Relaxed structures from a DFT study of these cases:
- RuO4 adsorbed on a full inhibitor layer of butylamine (bound by BuNH2 → C4H10N* + ½ H2; 6.1 per nm²) on bare Cu(111)
- the reaction RuO4 → RuO3* + O* at a full inhibitor layer of butylamine (bound by BuNH2 → C4H10N* + ½ H2; 6.1 per nm²) on bare Cu(111)
- the reaction RuO4 → RuO4* (between the inhibitors) at a full inhibitor layer of butylamine (bound by BuNH2 → C4H10N* + ½ H2; 6.1 per nm²) on bare Cu(111)
- the reaction [C4H9N]H* + RuO4 → [C4H9N]ORuO2(OH)* at a full inhibitor layer of butylamine (bound by BuNH2 → C4H10N* + ½ H2; 6.1 per nm²) on bare Cu(111)
- RuO4 adsorbed on a full inhibitor layer of butylamine (bound by BuNH2 → C4H10N* + ½ H2; 6.1 per nm²), less one molecule per cell, on bare Cu(111)
- the reaction RuO4 → RuO3* + O* at a full inhibitor layer of butylamine (bound by BuNH2 → C4H10N* + ½ H2; 6.1 per nm²), less one molecule per cell, on bare Cu(111)

They can include metastable forms and reference structures, such as a clean host or a free molecule. Learned potentials proposed many of the starting structures, and made any amorphous part.

A slab (C36Cu108H90N9O4Ru), relaxed in r2SCAN+rVV10 with the first 54 atoms held:
248
Lattice="13.0813 0 0 -6.5407 11.3288 0 0 0 30" pbc="T T F"
Cu 2.907 0 6
Cu 7.267 0 6
Cu 11.628 0 6
Cu 0.727 1.259 6
Cu 5.087 1.259 6
Cu 9.448 1.259 6
Cu -1.454 2.518 6
Cu 2.907 2.518 6
Cu 7.267 2.518 6
Cu 0.727 3.776 6
Cu 5.087 3.776 6
Cu 9.448 3.776 6
Cu -1.454 5.035 6
Cu 2.907 5.035 6
Cu 7.267 5.035 6
Cu -3.634 6.294 6
Cu 0.727 6.294 6
Cu 5.087 6.294 6
Cu -1.454 7.553 6
Cu 2.907 7.553 6
Cu 7.267 7.553 6
Cu -3.634 8.811 6
Cu 0.727 8.811 6
Cu 5.087 8.811 6
Cu -5.814 10.07 6
Cu -1.453 10.07 6
Cu 2.907 10.07 6
Cu 1.454 0 8.056
Cu 5.814 0 8.056
Cu 10.174 0 8.056
Cu -0.727 1.259 8.056
Cu 3.634 1.259 8.056
Cu 7.994 1.259 8.056
Cu 1.454 2.518 8.056
Cu 5.814 2.518 8.056
Cu 10.174 2.518 8.056
Cu -0.727 3.776 8.056
Cu 3.634 3.776 8.056
Cu 7.994 3.776 8.056
Cu -2.907 5.035 8.056
Cu 1.454 5.035 8.056
Cu 5.814 5.035 8.056
Cu -0.727 6.294 8.056
Cu 3.634 6.294 8.056
Cu 7.994 6.294 8.056
Cu -2.907 7.553 8.056
Cu 1.454 7.553 8.056
Cu 5.814 7.553 8.056
Cu -5.087 8.811 8.056
Cu -0.727 8.811 8.056
Cu 3.634 8.811 8.056
Cu -2.907 10.07 8.056
Cu 1.454 10.07 8.056
Cu 5.814 10.07 8.056
Cu 4.333 0.018 10.118
Cu 8.692 0.021 10.122
Cu 13.054 0.019 10.114
Cu 2.168 1.237 10.072
Cu 6.528 1.235 10.074
Cu 10.887 1.237 10.074
Cu 0.03 2.505 10.118
Cu 4.393 2.503 10.121
Cu 8.753 2.502 10.121
Cu 2.152 3.797 10.119
Cu 6.513 3.794 10.12
Cu 10.872 3.797 10.121
Cu -0.013 5.014 10.075
Cu 4.348 5.012 10.075
Cu 8.707 5.011 10.074
Cu -2.149 6.279 10.12
Cu 2.211 6.279 10.121
Cu 6.571 6.278 10.118
Cu -0.029 7.573 10.122
Cu 4.332 7.571 10.117
Cu 8.692 7.57 10.118
Cu -2.193 8.787 10.074
Cu 2.166 8.789 10.075
Cu 6.527 8.788 10.073
Cu -4.329 10.055 10.116
Cu 0.032 10.055 10.121
Cu 4.39 10.055 10.118
Cu 2.901 2.507 11.994
Cu 7.26 2.5 11.995
Cu 11.62 2.507 11.995
Cu 0.719 6.282 11.997
Cu 5.079 6.281 11.994
Cu 9.439 6.277 11.994
Cu -1.463 10.053 11.994
Cu 2.897 10.058 11.996
Cu 7.26 10.056 11.989
Cu 2.923 0.011 12.233
Cu 7.279 0.011 12.245
Cu 11.646 0.014 12.228
Cu 0.731 1.282 12.227
Cu 5.089 1.279 12.237
Cu 9.451 1.274 12.248
Cu 0.744 3.793 12.236
Cu 5.107 3.792 12.244
Cu 9.461 3.785 12.244
Cu -1.451 5.051 12.244
Cu 2.915 5.056 12.241
Cu 7.272 5.054 12.236
Cu -1.443 7.562 12.245
Cu 2.922 7.57 12.238
Cu 7.279 7.561 12.237
Cu -3.634 8.829 12.231
Cu 0.726 8.827 12.247
Cu 5.09 8.832 12.233
N 1.782 0.576 13.758
N 6.128 0.563 13.774
N 10.527 0.581 13.771
N 8.315 4.341 13.772
N -0.383 4.366 13.775
N 3.981 4.365 13.781
N -2.598 8.113 13.769
N 1.795 8.144 13.777
N 6.138 8.122 13.767
H 7.834 3.537 14.162
H -0.827 3.55 14.183
H 3.511 3.555 14.17
H -3.079 7.31 14.16
H 1.363 7.322 14.185
H 5.66 7.326 14.175
H -5.235 11.102 14.157
H -0.885 11.084 14.164
H 3.549 11.09 14.178
H 12.127 1.481 14.838
H 3.335 1.554 14.819
H 1.778 2.402 14.839
H 10.628 2.426 14.805
H 1.204 5.284 14.845
H 9.869 5.314 14.834
H -0.302 6.217 14.803
H -1.058 9.096 14.84
H 7.709 9.096 14.803
H 1.904 10.009 14.772
H 6.162 9.961 14.823
C 2.245 1.405 14.885
C 6.588 1.384 14.909
C 11.029 1.403 14.887
H 7.681 1.514 14.861
H 6.14 2.389 14.852
C 0.106 5.198 14.89
C 4.42 5.197 14.916
C 8.781 5.157 14.908
H 5.51 5.35 14.875
H 3.949 6.192 14.863
H 8.307 6.151 14.881
C -2.146 8.939 14.903
C 2.276 8.979 14.894
H 3.377 9.029 14.887
C 6.618 8.959 14.88
H -2.619 9.933 14.859
H 0.823 0.561 16.236
C 1.905 0.749 16.213
C 6.216 0.741 16.237
C 10.626 0.811 16.227
H 8.942 3.493 16.243
H 2.976 4.284 16.187
C 4.043 4.538 16.235
C 8.461 4.481 16.232
C -0.293 4.608 16.233
C -2.483 8.279 16.231
C 6.288 8.342 16.229
H 0.71 8.41 16.239
C 1.809 8.431 16.233
H -4.156 11.092 16.248
H 5.128 0.589 16.258
H 9.53 0.76 16.271
H 0.074 3.573 16.279
H 4.579 3.583 16.316
H 7.378 4.291 16.272
H -1.389 4.542 16.275
H -1.996 7.295 16.264
H 6.746 7.344 16.282
H 2.129 7.383 16.306
H -3.565 8.085 16.26
H 5.202 8.183 16.287
H 0.124 11.068 16.277
H 4.439 11.1 16.269
H 6.295 10.178 17.339
H -0.837 1.623 17.387
C 2.3 1.561 17.436
C 11.15 1.57 17.438
H 7.724 1.701 17.437
H 3.377 1.768 17.405
H 1.804 2.537 17.386
H 6.19 2.536 17.421
H 10.802 2.608 17.396
C 0.222 5.379 17.441
H -3.143 5.523 17.405
H 1.314 5.458 17.384
H 3.718 6.324 17.399
H -0.149 6.41 17.405
C 2.316 9.2 17.446
H 3.413 9.21 17.434
C 6.742 9.179 17.416
H -5.255 9.332 17.359
H -1.006 9.29 17.423
H -2.567 10.071 17.416
H 2.009 10.249 17.365
C 6.641 1.537 17.464
C 8.875 5.266 17.47
C 4.276 5.384 17.481
H 8.339 6.222 17.49
C -2.082 9.089 17.456
H 5.333 5.665 17.571
H 2.88 4.087 18.475
C 3.777 4.662 18.735
H 0.871 0.693 18.823
H 5.174 0.711 18.836
C 1.947 0.878 18.751
C 6.256 0.859 18.773
H 9.64 0.896 18.847
C 10.73 0.936 18.758
H 9.238 3.604 18.82
H 0.198 3.71 18.83
H 7.573 4.161 18.809
C 8.612 4.499 18.758
C -0.17 4.738 18.766
H -1.929 7.43 18.847
H -3.51 8.212 18.838
C -2.434 8.396 18.765
H 5.295 8.411 18.84
H 0.736 8.628 18.823
C 1.829 8.618 18.767
C 6.374 8.559 18.754
H -4.091 11.24 18.843
H 4.56 11.24 18.842
H -1.257 4.702 18.881
H 2.156 7.582 18.891
H 6.849 7.583 18.891
H 0.187 11.206 18.86
H 4.506 3.921 19.098
H 2.237 1.488 19.608
H 6.563 1.453 19.636
H 11.111 1.499 19.612
H 8.801 5.108 19.643
H 0.244 5.291 19.611
H 5.836 5.252 19.602
H -2.14 8.998 19.627
H 2.215 9.182 19.617
H 6.678 9.188 19.592
O 3.341 5.539 19.757
O 5.978 5.614 20.487
Ru 4.338 6.192 21.234
O 4.307 7.883 21.193
O 3.949 5.251 22.574

A slab (C32Cu108H80N8O4Ru), relaxed in r2SCAN+rVV10 with the first 54 atoms held:
233
Lattice="13.0813 0 0 -6.5407 11.3288 0 0 0 27.5" pbc="T T F"
Cu 2.907 0 6
Cu 7.267 0 6
Cu 11.628 0 6
Cu 0.727 1.259 6
Cu 5.087 1.259 6
Cu 9.448 1.259 6
Cu -1.454 2.518 6
Cu 2.907 2.518 6
Cu 7.267 2.518 6
Cu 0.727 3.776 6
Cu 5.087 3.776 6
Cu 9.448 3.776 6
Cu -1.454 5.035 6
Cu 2.907 5.035 6
Cu 7.267 5.035 6
Cu -3.634 6.294 6
Cu 0.727 6.294 6
Cu 5.087 6.294 6
Cu -1.454 7.553 6
Cu 2.907 7.553 6
Cu 7.267 7.553 6
Cu -3.634 8.811 6
Cu 0.727 8.811 6
Cu 5.087 8.811 6
Cu -5.814 10.07 6
Cu -1.453 10.07 6
Cu 2.907 10.07 6
Cu 1.454 0 8.055
Cu 5.814 0 8.055
Cu 10.174 0 8.055
Cu -0.727 1.259 8.055
Cu 3.634 1.259 8.055
Cu 7.994 1.259 8.055
Cu 1.454 2.518 8.055
Cu 5.814 2.518 8.055
Cu 10.174 2.518 8.055
Cu -0.727 3.776 8.055
Cu 3.634 3.776 8.055
Cu 7.994 3.776 8.055
Cu -2.907 5.035 8.055
Cu 1.454 5.035 8.055
Cu 5.814 5.035 8.055
Cu -0.727 6.294 8.055
Cu 3.634 6.294 8.055
Cu 7.994 6.294 8.055
Cu -2.907 7.553 8.055
Cu 1.454 7.553 8.055
Cu 5.814 7.553 8.055
Cu -5.087 8.811 8.055
Cu -0.727 8.811 8.055
Cu 3.634 8.811 8.055
Cu -2.907 10.07 8.055
Cu 1.454 10.07 8.055
Cu 5.814 10.07 8.055
Cu 4.323 0.017 10.124
Cu 13.041 0.015 10.112
Cu 2.158 1.232 10.077
Cu 6.53 1.248 10.071
Cu 10.888 1.242 10.075
Cu 0.024 2.504 10.116
Cu 4.393 2.497 10.122
Cu 8.752 2.507 10.112
Cu 2.147 3.784 10.118
Cu 6.514 3.8 10.111
Cu 10.879 3.803 10.124
Cu -0.005 5.029 10.123
Cu 4.341 5.01 10.074
Cu 8.719 5.022 10.088
Cu -2.139 6.29 10.143
Cu 2.183 6.257 10.106
Cu 6.584 6.279 10.108
Cu -0.03 7.534 10.119
Cu 4.357 7.555 10.068
Cu 8.692 7.569 10.113
Cu -2.181 8.777 10.122
Cu 2.167 8.8 10.081
Cu 6.526 8.795 10.074
Cu -4.333 10.055 10.113
Cu -0.007 10.09 10.064
Cu 4.357 10.061 10.158
Cu 2.175 11.323 10.156
Cu -1.455 2.52 12.004
Cu 2.904 2.489 11.997
Cu 7.264 2.519 11.992
Cu 5.123 6.248 11.979
Cu -3.595 6.315 12.01
Cu 0.646 8.862 12.021
Cu -1.509 10.096 12.032
Cu 7.237 10.066 11.993
Cu 0.738 6.319 12.116
Cu 2.998 7.496 12.071
Cu 11.64 0.036 12.236
Cu 7.307 0.075 12.178
Cu 0.724 1.281 12.233
Cu 9.47 1.331 12.219
Cu 0.748 3.785 12.239
Cu 5.131 3.77 12.237
Cu 9.478 3.824 12.247
Cu 2.946 4.986 12.218
Cu 7.3 5.056 12.229
Cu 7.272 7.56 12.241
Cu -3.668 8.847 12.204
Cu 5.092 8.819 12.19
Cu 2.87 9.992 12.154
Cu 2.893 0.019 12.251
Cu 5.08 1.256 12.262
Cu -1.433 5.078 12.264
Cu -1.463 7.581 12.625
O 1.881 7.042 13.583
N 6.154 0.51 13.742
N 10.545 0.698 13.747
N 6.066 8.073 13.739
N 1.737 0.564 13.779
N -0.399 4.311 13.774
N 3.982 4.281 13.763
N 8.299 4.305 13.776
O -0.147 8.767 13.793
N -2.973 8.095 13.868
O 2.542 9.718 14.028
H -0.873 3.489 14.135
H 7.843 3.477 14.146
H 5.556 7.289 14.131
H -0.569 10.897 14.088
H 3.491 11.216 14.098
H 3.529 3.465 14.16
H -3.539 7.309 14.171
H -5.259 11.078 14.178
Ru 1.445 8.456 14.744
H 5.97 9.951 14.728
H 6.179 2.331 14.804
H 1.792 2.411 14.815
H 5.481 5.312 14.846
H 3.893 6.113 14.825
H -2.182 9.809 14.788
C 6.596 1.316 14.89
C 2.208 1.396 14.903
H 7.694 1.413 14.895
H 3.306 1.488 14.867
C 10.984 1.463 14.921
H 12.081 1.556 14.93
H 10.572 2.484 14.892
C 0.076 5.075 14.949
C 4.395 5.137 14.891
C 8.697 5.128 14.933
H 1.169 5.155 14.933
H 9.781 5.313 14.906
H -0.303 6.105 14.9
H 8.196 6.109 14.885
C 6.427 8.957 14.862
H 7.515 9.1 14.878
C -2.778 8.934 15.058
H -3.754 9.323 15.383
H -1.084 8.042 16.042
H 5.061 0.594 16.199
C 6.155 0.692 16.205
H 9.436 0.676 16.181
C 1.805 0.798 16.242
C 10.53 0.777 16.205
H 2.965 4.283 16.226
C -0.374 4.436 16.249
C 4.043 4.486 16.218
C 8.324 4.465 16.248
C -2.146 8.205 16.236
H 4.878 8.306 16.192
C 5.975 8.374 16.19
H 4.378 11.079 16.21
H 0.713 0.678 16.257
H -0.026 3.395 16.276
H 4.54 3.508 16.272
H 8.791 3.472 16.289
H 7.239 4.295 16.258
H -1.472 4.391 16.269
H -2.604 7.213 16.33
H 6.352 7.345 16.26
H 0.017 10.998 16.259
H -4.314 11.117 16.314
O 1.437 8.146 16.408
H 6.094 10.195 17.332
C 6.598 1.473 17.435
H 7.685 1.599 17.408
H 3.331 1.761 17.41
H 6.18 2.485 17.394
H 1.801 2.607 17.41
H 1.224 5.237 17.442
C 4.407 5.318 17.439
H 5.478 5.55 17.413
H -0.21 6.219 17.431
H 3.884 6.28 17.388
H 8.29 6.274 17.416
C 6.448 9.161 17.404
H 7.542 9.218 17.39
H -2.004 10.008 17.399
C 10.953 1.498 17.476
C 2.247 1.608 17.453
H 12.045 1.599 17.491
H 10.564 2.523 17.464
C 0.13 5.181 17.477
C 8.724 5.268 17.479
H 9.811 5.408 17.482
C -2.324 8.97 17.544
H -3.392 9.014 17.792
H -0.48 8.344 18.488
C 6.193 0.802 18.74
C 10.489 0.786 18.74
C 4.071 4.618 18.749
C -1.551 8.362 18.705
C 5.98 8.547 18.716
H 5.106 0.706 18.814
H 9.4 0.699 18.765
H 0.797 0.785 18.846
C 1.878 0.933 18.767
H 4.593 3.659 18.831
H 3 4.413 18.823
C -0.317 4.543 18.785
H 7.208 4.476 18.818
C 8.294 4.599 18.779
H 6.365 7.53 18.832
H 4.889 8.49 18.753
H 0.076 11.126 18.809
H 4.356 11.103 18.792
H -4.191 11.278 18.846
H 0.053 3.517 18.876
H 8.74 3.605 18.873
H -1.409 4.5 18.851
H -1.87 7.332 18.891
H 10.803 1.322 19.639
H 6.536 1.373 19.605
H 2.197 1.528 19.625
H 0.045 5.106 19.647
H 4.354 5.227 19.61
H 8.596 5.185 19.649
H -1.702 8.928 19.627
H 6.317 9.132 19.574

A slab (C32Cu108H80N8O4Ru), relaxed in r2SCAN+rVV10 with the first 54 atoms held:
233
Lattice="13.0813 0 0 -6.5407 11.3288 0 0 0 27.5" pbc="T T F"
Cu 2.907 0 6
Cu 7.267 0 6
Cu 11.628 0 6
Cu 0.727 1.259 6
Cu 5.087 1.259 6
Cu 9.448 1.259 6
Cu -1.454 2.518 6
Cu 2.907 2.518 6
Cu 7.267 2.518 6
Cu 0.727 3.776 6
Cu 5.087 3.776 6
Cu 9.448 3.776 6
Cu -1.454 5.035 6
Cu 2.907 5.035 6
Cu 7.267 5.035 6
Cu -3.634 6.294 6
Cu 0.727 6.294 6
Cu 5.087 6.294 6
Cu -1.454 7.553 6
Cu 2.907 7.553 6
Cu 7.267 7.553 6
Cu -3.634 8.811 6
Cu 0.727 8.811 6
Cu 5.087 8.811 6
Cu -5.814 10.07 6
Cu -1.453 10.07 6
Cu 2.907 10.07 6
Cu 1.454 0 8.055
Cu 5.814 0 8.055
Cu 10.174 0 8.055
Cu -0.727 1.259 8.055
Cu 3.634 1.259 8.055
Cu 7.994 1.259 8.055
Cu 1.454 2.518 8.055
Cu 5.814 2.518 8.055
Cu 10.174 2.518 8.055
Cu -0.727 3.776 8.055
Cu 3.634 3.776 8.055
Cu 7.994 3.776 8.055
Cu -2.907 5.035 8.055
Cu 1.454 5.035 8.055
Cu 5.814 5.035 8.055
Cu -0.727 6.294 8.055
Cu 3.634 6.294 8.055
Cu 7.994 6.294 8.055
Cu -2.907 7.553 8.055
Cu 1.454 7.553 8.055
Cu 5.814 7.553 8.055
Cu -5.087 8.811 8.055
Cu -0.727 8.811 8.055
Cu 3.634 8.811 8.055
Cu -2.907 10.07 8.055
Cu 1.454 10.07 8.055
Cu 5.814 10.07 8.055
Cu 4.323 0.025 10.107
Cu 8.706 -0.001 10.138
Cu 13.054 0.018 10.111
Cu 2.163 1.245 10.079
Cu 6.528 1.238 10.073
Cu 10.887 1.233 10.077
Cu 0.027 2.508 10.117
Cu 4.387 2.5 10.114
Cu 8.759 2.492 10.123
Cu 2.149 3.805 10.137
Cu 6.519 3.789 10.104
Cu 10.878 3.795 10.119
Cu -0.009 5.031 10.12
Cu 4.331 5.012 10.091
Cu 8.716 5.003 10.077
Cu -2.147 6.275 10.124
Cu 2.184 6.265 10.114
Cu 6.585 6.27 10.104
Cu 4.364 7.563 10.07
Cu 8.702 7.564 10.103
Cu -2.186 8.782 10.082
Cu 2.154 8.8 10.076
Cu 6.52 8.785 10.095
Cu -4.335 10.058 10.107
Cu 0.003 10.07 10.091
Cu -0.027 7.551 10.16
Cu 4.378 10.048 10.152
Cu 2.902 2.53 12.004
Cu 7.27 2.497 11.992
Cu 11.615 2.507 11.999
Cu 5.135 6.264 11.981
Cu 9.454 6.27 11.995
Cu 2.974 7.524 12.04
Cu -1.521 10.09 11.996
Cu 7.246 10.058 11.995
Cu 0.723 6.314 12.123
Cu 2.851 10.049 12.078
Cu 2.89 0.038 12.228
Cu 7.279 0.05 12.212
Cu 11.669 0.038 12.206
Cu 0.731 1.291 12.237
Cu 5.07 1.268 12.236
Cu 0.734 3.786 12.246
Cu 5.144 3.78 12.194
Cu 7.302 5.041 12.22
Cu 7.319 7.549 12.21
Cu -3.65 8.859 12.192
Cu 0.629 8.873 12.154
Cu 9.462 1.262 12.255
Cu 9.468 3.773 12.253
Cu -1.454 5.046 12.261
Cu -1.489 7.562 12.305
Cu 5.131 8.806 12.326
Cu 2.946 5.011 12.367
O 2.07 6.584 13.572
O 3.406 8.931 13.627
N 6.114 0.565 13.747
N 10.515 0.504 13.752
N 1.763 0.587 13.776
N 4.126 4.218 13.798
N -0.448 4.26 13.78
N 8.308 4.307 13.773
N 6.323 8.05 13.794
N -2.736 8.115 13.767
H -0.875 3.408 14.133
H -3.304 7.355 14.128
O 0.63 8.937 14.053
H 3.642 10.927 14.082
H -0.693 10.987 14.12
H 3.743 3.372 14.205
H 7.803 3.513 14.153
H 5.791 7.283 14.191
H -5.222 11.096 14.177
H 4.245 6.1 14.746
Ru 2.093 8.099 14.733
H 7.652 1.533 14.849
H 1.901 2.436 14.799
H 6.089 2.37 14.848
H 9.809 5.351 14.838
H -1.296 9.209 14.841
H 6.27 9.936 14.767
C 10.933 1.276 14.931
C 2.266 1.403 14.897
H 3.367 1.44 14.87
C 6.562 1.377 14.892
H 10.537 2.301 14.867
C 4.594 5.068 14.903
H 5.695 5.098 14.925
C 8.733 5.135 14.917
H -0.353 6.074 14.871
H 8.205 6.101 14.902
C 6.706 8.933 14.907
C -2.357 8.956 14.921
H 7.8 9.053 14.932
H -2.929 9.897 14.914
H 12.031 1.359 14.966
C -0.007 5.034 14.961
H 1.086 5.084 14.989
H 5.138 0.487 16.22
H 9.348 0.564 16.191
C 10.444 0.619 16.214
C 6.216 0.701 16.21
C 1.827 0.831 16.235
C 8.448 4.434 16.236
H 2.975 4.585 16.212
C 4.072 4.566 16.237
H -2.063 7.268 16.201
C -2.594 8.228 16.233
H 5.124 8.304 16.203
C 6.219 8.374 16.234
H 4.256 10.906 16.232
H 0.182 11.055 16.243
H 0.73 0.778 16.252
H -0.157 3.389 16.324
H 4.361 3.511 16.341
H 8.996 3.483 16.257
H 7.382 4.17 16.265
H -1.604 4.383 16.254
C -0.507 4.43 16.26
H 6.592 7.346 16.333
H -3.663 7.987 16.323
H -4.359 11.123 16.303
O 2.357 7.928 16.393
C 6.587 1.515 17.441
C 2.32 1.613 17.444
H 3.413 1.688 17.405
H 7.658 1.744 17.416
H 6.075 2.484 17.404
H 1.947 2.642 17.392
H 1.068 5.29 17.442
C 4.568 5.349 17.444
H 5.665 5.388 17.424
H -0.397 6.23 17.434
H 8.247 6.205 17.436
H 4.217 6.382 17.367
H -1.062 9.18 17.396
H -2.6 10.017 17.425
H 6.262 10.206 17.362
C 10.902 1.332 17.479
H 11.997 1.382 17.488
H 10.561 2.373 17.457
C -0.024 5.2 17.482
C 8.792 5.255 17.471
H 9.854 5.52 17.452
C -2.145 9.02 17.453
C 6.644 9.182 17.452
H -5.345 9.269 17.471
C 6.243 0.804 18.742
H 5.17 0.604 18.809
H 9.318 0.628 18.784
C 10.411 0.653 18.75
H 0.815 0.904 18.841
C 1.903 0.978 18.764
H 9.007 3.583 18.843
H 7.396 4.299 18.832
C 8.464 4.53 18.77
C -0.444 4.552 18.794
H 3.012 4.72 18.818
C 4.103 4.743 18.762
H -2.032 7.35 18.837
C -2.499 8.336 18.768
H 5.064 8.477 18.757
C 6.153 8.564 18.754
H 4.222 10.949 18.802
H 0.219 11.172 18.81
H -0.042 3.537 18.875
H 4.46 3.714 18.872
H -1.533 4.477 18.868
H 6.562 7.558 18.888
H -3.58 8.194 18.858
H -4.236 11.293 18.856
H 10.761 1.174 19.644
H 6.526 1.4 19.612
H 2.26 1.559 19.617
H 8.728 5.133 19.641
H 4.468 5.317 19.616
H -2.166 8.923 19.626
H 6.447 9.163 19.619
H -0.09 5.121 19.656

A slab (C32Cu108H80N8O4Ru, net moment 0.9 μB), relaxed in r2SCAN+rVV10 with the first 54 atoms held:
233
Lattice="13.0813 0 0 -6.5407 11.3288 0 0 0 27.5" pbc="T T F"
Cu 2.907 0 6
Cu 7.267 0 6
Cu 11.628 0 6
Cu 0.727 1.259 6
Cu 5.087 1.259 6
Cu 9.448 1.259 6
Cu -1.454 2.518 6
Cu 2.907 2.518 6
Cu 7.267 2.518 6
Cu 0.727 3.776 6
Cu 5.087 3.776 6
Cu 9.448 3.776 6
Cu -1.454 5.035 6
Cu 2.907 5.035 6
Cu 7.267 5.035 6
Cu -3.634 6.294 6
Cu 0.727 6.294 6
Cu 5.087 6.294 6
Cu -1.454 7.553 6
Cu 2.907 7.553 6
Cu 7.267 7.553 6
Cu -3.634 8.811 6
Cu 0.727 8.811 6
Cu 5.087 8.811 6
Cu -5.814 10.07 6
Cu -1.453 10.07 6
Cu 2.907 10.07 6
Cu 1.454 0 8.055
Cu 5.814 0 8.055
Cu 10.174 0 8.055
Cu -0.727 1.259 8.055
Cu 3.634 1.259 8.055
Cu 7.994 1.259 8.055
Cu 1.454 2.518 8.055
Cu 5.814 2.518 8.055
Cu 10.174 2.518 8.055
Cu -0.727 3.776 8.055
Cu 3.634 3.776 8.055
Cu 7.994 3.776 8.055
Cu -2.907 5.035 8.055
Cu 1.454 5.035 8.055
Cu 5.814 5.035 8.055
Cu -0.727 6.294 8.055
Cu 3.634 6.294 8.055
Cu 7.994 6.294 8.055
Cu -2.907 7.553 8.055
Cu 1.454 7.553 8.055
Cu 5.814 7.553 8.055
Cu -5.087 8.811 8.055
Cu -0.727 8.811 8.055
Cu 3.634 8.811 8.055
Cu -2.907 10.07 8.055
Cu 1.454 10.07 8.055
Cu 5.814 10.07 8.055
Cu 4.323 0.018 10.122
Cu 13.042 0.014 10.112
Cu 2.159 1.232 10.077
Cu 6.53 1.248 10.07
Cu 10.888 1.241 10.075
Cu 0.024 2.504 10.116
Cu 4.394 2.496 10.122
Cu 8.753 2.505 10.113
Cu 2.148 3.783 10.119
Cu 6.515 3.8 10.111
Cu 10.879 3.802 10.124
Cu -0.004 5.03 10.123
Cu 4.341 5.008 10.075
Cu 8.72 5.02 10.088
Cu -2.137 6.289 10.144
Cu 2.185 6.256 10.104
Cu 6.586 6.278 10.108
Cu -0.029 7.535 10.119
Cu 4.356 7.556 10.07
Cu 8.693 7.568 10.114
Cu -2.18 8.775 10.122
Cu 2.167 8.803 10.085
Cu 6.527 8.794 10.072
Cu -4.332 10.054 10.113
Cu -0.007 10.088 10.062
Cu 4.357 10.06 10.161
Cu 2.176 11.322 10.155
Cu 2.905 2.489 11.998
Cu 7.264 2.518 11.992
Cu 11.626 2.518 12.004
Cu 5.123 6.247 11.979
Cu -3.594 6.313 12.011
Cu 0.643 8.865 12.023
Cu -1.513 10.096 12.027
Cu 7.239 10.064 11.993
Cu 0.735 6.316 12.113
Cu 2.997 7.499 12.069
Cu 2.891 0.019 12.25
Cu 11.643 0.035 12.235
Cu 7.305 0.073 12.17
Cu 0.725 1.281 12.233
Cu 9.469 1.326 12.222
Cu 0.747 3.783 12.238
Cu 5.132 3.767 12.237
Cu 9.477 3.821 12.247
Cu 2.947 4.987 12.222
Cu 7.3 5.054 12.231
Cu 7.273 7.558 12.244
Cu -3.667 8.845 12.206
Cu 5.095 8.818 12.187
Cu 2.87 9.994 12.161
Cu 5.081 1.252 12.263
Cu -1.434 5.075 12.265
Cu -1.455 7.582 12.623
O 1.899 6.994 13.58
N 6.159 0.492 13.739
N 10.546 0.692 13.748
N 6.064 8.074 13.738
N 1.737 0.564 13.779
N -0.401 4.304 13.773
N 3.987 4.276 13.764
N 8.299 4.3 13.777
O -0.116 8.74 13.805
N -2.966 8.089 13.866
H -0.873 3.48 14.131
H 7.842 3.472 14.145
H 5.55 7.292 14.13
O 2.617 9.671 14.061
H -0.559 10.878 14.085
H 3.506 11.203 14.102
H 3.531 3.462 14.162
H -3.527 7.3 14.169
H -5.26 11.079 14.179
Ru 1.49 8.427 14.741
H 5.967 9.949 14.731
H 6.181 2.316 14.799
H 1.793 2.41 14.818
H 5.487 5.31 14.843
H 3.896 6.107 14.828
H -2.17 9.799 14.789
C 6.598 1.302 14.887
C 2.211 1.395 14.904
H 7.696 1.4 14.893
H 3.308 1.488 14.864
C 10.985 1.458 14.922
H 12.082 1.551 14.931
H 10.574 2.48 14.891
H 1.169 5.136 14.937
C 4.401 5.132 14.892
C 8.7 5.12 14.935
H 9.785 5.301 14.908
H -0.298 6.093 14.904
H 8.203 6.103 14.888
C 6.427 8.957 14.861
H 7.516 9.103 14.87
C 0.076 5.062 14.952
C -2.77 8.926 15.057
H -3.744 9.318 15.382
H -1.079 8.026 16.038
H 5.062 0.583 16.196
C 6.155 0.68 16.203
H 9.435 0.678 16.182
C 1.812 0.795 16.242
C 10.528 0.775 16.206
H 2.977 4.273 16.229
C -0.377 4.422 16.25
C 4.054 4.481 16.219
C 8.324 4.456 16.248
C -2.14 8.193 16.234
H 4.889 8.295 16.196
C 5.985 8.37 16.19
H 4.372 11.075 16.21
H 0.721 0.672 16.26
H -0.033 3.379 16.275
H 4.556 3.505 16.273
H 8.788 3.461 16.287
H 7.239 4.289 16.258
H -1.475 4.38 16.27
H -2.603 7.203 16.328
H 6.369 7.342 16.258
H 0.016 10.986 16.259
H -4.304 11.115 16.312
O 1.447 8.097 16.403
H 6.097 10.19 17.333
C 6.598 1.462 17.432
H 7.686 1.588 17.405
H 3.339 1.759 17.41
H 6.18 2.474 17.392
H 1.808 2.603 17.411
H 1.225 5.216 17.442
C 4.415 5.316 17.44
H 5.485 5.553 17.412
H -0.205 6.202 17.433
H 3.887 6.274 17.387
H 8.296 6.262 17.421
C 6.458 9.158 17.403
H 7.552 9.223 17.385
H -1.989 9.994 17.398
C 10.955 1.492 17.478
C 2.255 1.604 17.453
H 12.046 1.592 17.492
H 10.567 2.518 17.468
C 0.131 5.163 17.479
C 8.727 5.254 17.482
H 9.814 5.391 17.485
C -2.314 8.958 17.543
H -3.381 9.008 17.791
H -0.473 8.321 18.485
C 6.194 0.791 18.738
C 10.491 0.779 18.74
C -1.544 8.344 18.703
C 5.999 8.541 18.716
H 5.107 0.695 18.812
H 9.402 0.69 18.766
H 0.808 0.78 18.847
C 1.889 0.928 18.768
H 4.609 3.659 18.833
H 3.013 4.406 18.825
C -0.315 4.525 18.787
H 7.207 4.465 18.818
C 4.083 4.615 18.751
C 8.294 4.584 18.779
H 6.39 7.526 18.83
H 4.909 8.478 18.758
H 0.077 11.114 18.807
H 4.359 11.095 18.791
H -4.18 11.274 18.845
H 0.052 3.499 18.876
H 8.736 3.588 18.872
H -1.407 4.485 18.855
H -1.868 7.316 18.888
H 10.805 1.312 19.64
H 6.538 1.362 19.603
H 2.208 1.524 19.626
H 0.05 5.087 19.649
H 4.363 5.226 19.611
H -1.692 8.911 19.625
H 6.337 9.127 19.574
H 8.597 5.167 19.651
